Relaxed crystal structures

Pb2O(SO4) (C2/m), relaxed in PBE:
{"group": "C2/m", "cell": {"a": 14.011, "b": 5.807, "c": 7.203, "beta": 114.67}, "sites": [["Pb", "4i", 0.1447, 0, 0.0953], ["Pb", "4i", 0.5271, 0, 0.2688], ["S", "4i", 0.1722, 0, 0.6574], ["O", "4i", 0.1139, 0, 0.4298], ["O", "4i", 0.2889, 0, 0.7191], ["O", "8j", 0.1444, 0.2104, 0.7458], ["O", "4g", 0, 0.2526, 0]]}

Na2Pb2O5 (P21/m), relaxed in r2SCAN:
{"group": "P2_1/m", "cell": {"a": 12.318, "b": 3.235, "c": 6.51, "beta": 107.23}, "sites": [["Pb", "2e", 0.1118, 0.25, 0.1856], ["Pb", "2e", 0.3805, 0.25, 0.0311], ["Na", "2e", 0.8796, 0.75, 0.3157], ["Na", "2e", 0.3653, 0.75, 0.5335], ["O", "2e", 0.9182, 0.25, 0.0606], ["O", "2e", 0.0986, 0.75, 0.3971], ["O", "2e", 0.2935, 0.25, 0.2721], ["O", "2e", 0.4998, 0.75, 0.1961], ["O", "2e", 0.705, 0.25, 0.1689]]}

Li2Pb2O5 (P21/m), relaxed in PBE:
{"group": "P2_1/m", "cell": {"a": 12.985, "b": 3.257, "c": 5.944, "beta": 94.43}, "sites": [["Pb", "2e", 0.1073, 0.25, 0.1472], ["Pb", "2e", 0.3838, 0.25, -0.0795], ["Li", "2e", 0.9258, 0.75, 0.3692], ["Li", "2e", 0.3292, 0.75, 0.3652], ["O", "2e", 0.9235, 0.25, 0.1133], ["O", "2e", 0.0807, 0.75, 0.3878], ["O", "2e", 0.2696, 0.25, 0.1903], ["O", "2e", 0.4467, 0.75, 0.1547], ["O", "2e", 0.6686, 0.25, 0.2976]]}

Li2Pb2O5 (P21/m), relaxed in r2SCAN:
{"group": "P2_1/m", "cell": {"a": 12.752, "b": 3.217, "c": 5.869, "beta": 94.9}, "sites": [["Pb", "2e", 0.1069, 0.25, 0.1505], ["Pb", "2e", 0.3828, 0.25, 0.9239], ["Li", "2e", 0.9231, 0.75, 0.3675], ["Li", "2e", 0.331, 0.75, 0.37], ["O", "2e", 0.9233, 0.25, 0.1102], ["O", "2e", 0.081, 0.75, 0.3894], ["O", "2e", 0.27, 0.25, 0.1924], ["O", "2e", 0.4485, 0.75, 0.1565], ["O", "2e", 0.6714, 0.25, 0.2931]]}

Na2Pb2O5 (C2/m), relaxed in r2SCAN:
{"group": "C2/m", "cell": {"a": 11.845, "b": 3.285, "c": 8.03, "beta": 123.72}, "sites": [["Na", "4i", 0.4084, 0, 0.1446], ["Pb", "4i", 0.1974, 0, 0.28], ["O", "2a", 0, 0, 0], ["O", "4i", 0.2249, 0, 0.8053], ["O", "4i", 0.3677, 0, 0.6053]]}
